Relaxed point defects in CaIr2O6 (P-31m)

Each is one defect in a periodic cell, named by the atoms that it adds and removes. Nearby atoms may have rearranged, and its site needn't be the most stable one. Unless it was free, the lattice is the bulk crystal's, which may come from another functional.

One O vacancy (Ca8Ir16O47), relaxed in HSE06:
71
Lattice="10.1559 0 0.0198 -15.2338 9.1818 -0.0298 -15.216 0 9.9475" pbc="T T T"
Ca 5.089 0.001 0.015
Ca -2.554 4.611 0.021
Ca 2.524 4.573 0.031
O 6.934 0.001 1.449
O -0.962 1.604 1.431
O 1.607 2.785 1.409
O -3.48 2.942 1.441
O -0.614 4.546 1.388
O -5.692 4.638 1.378
O -8.557 6.242 1.431
O -3.471 6.398 1.4
O -6.04 7.58 1.422
O 4.157 1.59 1.504
O -11.076 7.594 1.475
Ir 0.033 3.034 2.433
Ir -5.045 6.15 2.423
Ir 2.569 1.357 2.515
Ir -2.551 1.5 2.477
Ir -5.082 3.124 2.469
Ir -10.16 6.06 2.459
Ir -7.628 7.684 2.467
Ir -12.665 7.827 2.486
O 0.928 1.522 3.438
O -11.744 6.131 3.446
O -14.305 7.662 3.409
O -1.906 0.001 3.549
O -4.132 1.685 3.513
O -1.557 2.925 3.484
O -6.666 3.054 3.457
O -9.439 4.538 3.455
O -4.361 4.646 3.465
O -6.635 6.259 3.474
O -9.21 7.5 3.503
O 3.267 0.001 3.662
Ca -12.688 4.555 4.935
Ca -7.61 4.629 4.945
Ca -4.99 0.001 4.995
Ca -0.051 0.001 5.013
O -8.287 0.001 6.394
O -3.176 0.001 6.442
O -6.015 1.646 6.433
O -13.63 2.93 6.433
O -8.563 2.943 6.415
O -15.883 4.588 6.38
O -10.805 4.596 6.389
O -13.641 6.241 6.406
O -18.707 6.254 6.423
O -21.249 7.538 6.403
O -16.176 7.538 6.443
O -11.099 1.646 6.453
Ir -7.615 1.501 7.445
Ir -15.23 3.092 7.446
Ir -20.308 6.092 7.436
Ir -15.223 6.082 7.447
Ir -22.849 7.683 7.415
Ir -12.686 1.501 7.483
Ir -10.145 3.102 7.457
Ir -17.764 7.683 7.474
O -21.906 6.233 8.446
O -24.433 7.53 8.447
O -6.955 0.001 8.51
O -14.291 1.646 8.488
O -9.199 1.654 8.476
O -16.828 2.951 8.456
O -11.734 2.955 8.49
O -19.632 4.599 8.487
O -14.554 4.585 8.497
O -16.812 6.229 8.48
O -19.369 7.538 8.479
O -12.046 0.001 8.565
Ca -5.143 0.001 9.916
